Relaxed point defects in AgTeY2 (R-3m)

Each is one defect in a periodic cell, named by the atoms that it adds and removes. Nearby atoms may have rearranged, and its site needn't be the most stable one. Unless it was free, the lattice is the bulk crystal's, which may come from another functional.

One Ag vacancy (Ag11Te12Y24), relaxed in r2SCAN+rVV10:
47
Lattice="-8.2748 2.3887 -7.4769 -2.0687 -8.3605 -7.4769 8.2748 4.7775 29.9076" pbc="T T T"
Y -6.213 -5.982 -9.261
Y -8.287 -2.389 -9.261
Ag -8.229 -4.751 -7.465
Ag -4.179 -4.706 -7.477
Ag -6.165 -1.266 -7.477
Y -6.198 -3.579 -5.627
Te -2.07 -5.997 -3.784
Te -6.229 1.205 -3.784
Te -4.1 -2.367 -3.705
Y -4.151 -4.792 -1.805
Y -6.226 -1.199 -1.805
Y -2.05 -1.184 -1.671
Ag -2.109 -3.629 0.004
Ag -4.197 -0.012 0.004
Y 0.006 -2.379 1.662
Y -2.057 1.195 1.662
Y -4.145 -2.393 1.804
Te -0.019 -4.748 3.717
Te -2.028 -1.171 3.683
Te -4.121 2.357 3.717
Y -2.075 -3.543 5.685
Y -4.105 -0.025 5.685
Y 0.023 0.013 5.712
Ag 0.003 -2.395 7.477
Ag -2.072 1.2 7.477
Y -2.092 -1.208 9.242
Y 2.037 -1.169 9.269
Y 0.006 2.348 9.269
Te 2.052 -3.552 11.237
Te -2.05 3.553 11.237
Te -0.041 -0.024 11.271
Y 2.076 1.199 13.149
Y -0.011 -2.389 13.292
Y -2.075 1.185 13.292
Ag 2.128 -1.183 14.95
Ag 0.04 2.435 14.95
Ag 4.137 2.389 14.954
Y -0.019 -0.011 16.625
Y 4.157 0.005 16.759
Y 2.082 3.598 16.759
Te 4.16 -2.4 18.738
Te 2.032 1.173 18.658
Te 0.002 4.803 18.738
Y 4.13 2.384 20.58
Ag 6.161 3.557 22.419
Y 6.219 1.195 24.215
Y 4.144 4.788 24.215
